Relaxed structures from a DFT study of these cases:
- solid Ru(C11H19Si)2 (C11H19Si has SMILES CC(C)(C)[Si](C)(C)[c-]1cccc1); molecular crystal, 4 formula units per primitive cell, hypothetical packing copied from the Fe analogue
- gaseous Ru(C11H19Si)2 (C11H19Si has SMILES CC(C)(C)[Si](C)(C)[c-]1cccc1); 4 formula units per primitive cell, hypothetical packing copied from the Fe analogue

They can include metastable forms, forms that only their symmetry keeps from distorting, and reference structures, such as a clean host or a free molecule. Many lattices were held, and may come from another functional.

The crystal (Ru(C11H19Si)2), relaxed in rev-vdW-DF2 with the lattice free:
{"group": "Pbcn", "cell": {"a": 7.235, "b": 12.01, "c": 26.553}, "sites": [["C", "8d", 0.0651, 0.2542, 0.1336], ["C", "8d", 0.1051, 0.2991, 0.9075], ["C", "8d", 0.1343, 0.0127, 0.0997], ["C", "8d", 0.1567, 0.0645, 0.3189], ["C", "8d", 0.162, 0.1787, 0.4769], ["C", "8d", 0.184, 0.0494, 0.8027], ["C", "8d", 0.1849, 0.4892, 0.9392], ["C", "8d", 0.2057, 0.4357, 0.7388], ["C", "8d", 0.227, 0.1339, 0.2787], ["C", "8d", 0.2319, 0.4506, 0.2536], ["C", "8d", 0.2378, 0.1274, 0.428], ["H", "8d", 0.0088, 0.2935, 0.5648], ["H", "8d", 0.0317, 0.3149, 0.3498], ["H", "8d", 0.0468, 0.3331, 0.8723], ["H", "8d", 0.047, 0.1294, 0.4926], ["H", "8d", 0.0676, 0.4833, 0.9658], ["H", "8d", 0.078, 0.0719, 0.5949], ["H", "8d", 0.1117, 0.2645, 0.4709], ["H", "8d", 0.1205, 0.2906, 0.0986], ["H", "8d", 0.1328, 0.4698, 0.4048], ["H", "8d", 0.1421, 0.4075, 0.7039], ["H", "8d", 0.1434, 0.1232, 0.8239], ["H", "8d", 0.1531, 0.2135, 0.9], ["H", "8d", 0.1818, 0.2445, 0.16], ["H", "8d", 0.1933, 0.3781, 0.2314], ["H", "8d", 0.1941, 0.0384, 0.0632], ["H", "8d", 0.2103, 0.0441, 0.9564], ["H", "8d", 0.2281, 0.2245, 0.2786], ["H", "8d", 0.2286, 0.3177, 0.006], ["H", "8d", 0.2482, 0.0074, 0.1271], ["Ru", "4c", 0, 0.0334, 0.25], ["Si", "8d", 0.0462, 0.1148, 0.3785]]}

A free molecule (22 C, 38 H, 1 Ru and 2 Si atoms), relaxed in rev-vdW-DF2:
63
pbc="F F F"
H -3.215 2.694 5.107
H -2.739 1.258 4.166
H -4.074 2.298 3.601
H -0.868 3.552 5.088
H 0.022 3.797 3.567
H -0.318 2.144 4.146
H -2.742 5.025 4.247
H -3.576 4.667 2.717
H -1.901 5.279 2.7
H 2.045 -3.653 -5.114
H 0.724 -2.909 -4.178
H 1.477 -4.426 -3.617
H 3.348 -1.52 -5.073
H 3.752 -0.705 -3.545
H 2.068 -0.71 -4.135
H 3.891 -4.408 -2.715
H 4.821 -2.887 -2.683
H 4.417 -3.652 -4.237
H -3.337 1.995 -0.377
H -3.846 3.473 0.476
H -4.237 1.875 1.15
H -0.407 3.062 -0.403
H -0.852 4.519 0.52
H 0.437 3.446 1.112
H 1.297 -3.666 0.365
H 2.652 -4.451 -0.483
H 1.013 -4.516 -1.168
H 2.919 -1.003 0.418
H 4.267 -1.722 -0.5
H 3.472 -0.244 -1.089
H 1.09 -1.783 1.998
H -1.467 -2.689 1.9
H -2.911 -0.898 -1.926
H -1.52 1.43 -2.001
H 1.032 0.915 1.821
H -3.104 -0.546 1.673
H -1.134 -2.926 -1.698
H 1.113 0.843 -1.809
C -3.082 2.303 4.082
C -0.732 3.163 4.062
C -2.601 4.613 3.23
C 1.68 -3.451 -4.09
C 2.985 -1.316 -4.049
C 4.033 -3.44 -3.222
C -3.463 2.45 0.617
C -0.545 3.465 0.612
C 1.725 -3.874 -0.627
C 3.295 -1.212 -0.596
C -2.074 3.171 3.31
C 2.724 -2.638 -3.307
C 0.196 -1.169 1.9
C -1.154 -1.648 1.851
C -1.83 -0.796 -1.869
C -1.094 0.434 -1.906
C 0.161 0.261 1.811
C -2.017 -0.509 1.734
C -0.884 -1.868 -1.751
C 0.301 0.117 -1.808
C -1.215 0.694 1.707
C 0.454 -1.318 -1.711
Si -1.827 2.454 1.55
Si 2.057 -2.265 -1.549
Ru -0.705 -0.577 -0.004

A free molecule (22 C, 38 H, 1 Ru and 2 Si atoms), relaxed in rev-vdW-DF2:
63
pbc="F F F"
H -3.553 3.942 -3.667
H -2.184 3.012 -4.32
H -2.027 3.854 -2.755
H -5.052 1.931 -3.885
H -4.647 0.387 -3.103
H -3.718 0.942 -4.52
H -4.845 3.141 -1.674
H -3.351 3.029 -0.707
H -4.433 1.618 -0.852
H 3.113 -4.754 1.962
H 2.915 -3.435 0.78
H 1.494 -4.355 1.341
H 4.321 -3.227 3.539
H 3.598 -1.696 4.085
H 4.16 -1.868 2.4
H 1.513 -2.995 4.886
H 2.3 -4.494 4.343
H 0.667 -4.093 3.765
H -1.591 -1.303 -1.014
H -3.076 -1.233 -1.994
H -3.015 -0.425 -0.411
H 0.008 -0.3 -3.397
H -1.408 -0.052 -4.448
H -0.282 1.29 -4.136
H -1.191 -1.288 1.477
H -1.033 -2.593 2.677
H -0.513 -2.86 0.998
H 0.302 0.589 3.345
H 0.652 -0.652 4.574
H 1.978 0.29 3.854
H 1.739 4.057 -0.103
H 0.491 2.923 2.022
H 2.545 -0.095 -2.527
H 4.102 1.383 -0.868
H 0.637 3.049 -2.357
H -1.391 1.221 1.076
H 0.935 -1.647 -1
H 3.446 0.754 1.678
C -2.716 3.275 -3.39
C -4.213 1.274 -3.592
C -4.006 2.474 -1.4
C 2.456 -3.918 1.658
C 3.663 -2.392 3.233
C 1.649 -3.662 4.019
C -2.428 -0.654 -1.315
C -0.777 0.419 -3.678
C -0.547 -2.117 1.81
C 1.014 -0.198 3.638
C -3.249 2.029 -2.663
C 2.282 -2.93 2.824
C 0.935 3.326 -0.148
C 0.276 2.726 0.974
C 2.523 -0.118 -1.44
C 3.347 0.662 -0.564
C 0.346 2.79 -1.34
C -0.718 1.824 0.468
C 1.671 -0.937 -0.626
C 2.996 0.323 0.785
C -0.692 1.85 -0.978
C 1.952 -0.677 0.768
Si -1.784 0.899 -2.161
Si 1.164 -1.477 2.264
Ru 1.248 1.163 -0.208

A free molecule (22 C, 38 H, 1 Ru and 2 Si atoms), relaxed in rev-vdW-DF2:
63
pbc="F F F"
H 2.82 -5.224 2.932
H 1.391 -4.362 2.309
H 2.113 -3.888 3.87
H 4.058 -4.815 0.802
H 4.286 -3.173 0.157
H 2.673 -3.932 0.113
H 5.085 -4.102 3.001
H 4.418 -2.738 3.927
H 5.305 -2.44 2.409
H -4.166 4.858 -1.696
H -3.387 3.82 -0.477
H -4.718 3.181 -1.479
H -1.956 5.385 -2.732
H -0.863 4.102 -3.3
H -1.105 4.357 -1.551
H -4.345 2.758 -3.994
H -2.768 3.129 -4.738
H -3.815 4.447 -4.166
H 1.509 0.118 3.553
H 2.931 -0.703 4.246
H 1.354 -1.523 4.215
H 3.036 0.62 0.883
H 4.486 -0.19 1.529
H 3.773 -0.729 -0.008
H -3.305 -0.605 -1.905
H -4.139 0.375 -3.137
H -4.411 0.694 -1.409
H -0.538 0.059 -3.177
H -1.323 1.049 -4.433
H -0.035 1.744 -3.423
H -1.157 -1.934 -1.759
H -2.487 -2.369 0.566
H -1.322 1.335 2.931
H 1.087 1.915 1.823
H 1.444 -1.483 -1.167
H -0.703 -2.2 2.593
H -3.138 1.157 0.933
H 0.761 2.082 -0.857
C 2.344 -4.229 2.848
C 3.588 -3.817 0.716
C 4.591 -3.117 2.906
C -3.824 3.827 -1.489
C -1.611 4.354 -2.531
C -3.467 3.422 -3.938
C 2.019 -0.854 3.647
C 3.534 -0.356 1
C -3.648 0.411 -2.152
C -0.905 1.069 -3.414
C 3.281 -3.255 2.114
C -2.805 3.384 -2.551
C -0.722 -1.924 -0.762
C -1.424 -2.158 0.466
C -1.12 1.467 1.87
C 0.153 1.77 1.284
C 0.657 -1.691 -0.444
C -0.474 -2.07 1.537
C -2.079 1.377 0.808
C -0.025 1.862 -0.136
C 0.832 -1.779 0.989
C -1.415 1.621 -0.454
Si 2.423 -1.549 1.943
Si -2.195 1.611 -2.153
Ru -0.556 -0.151 0.51
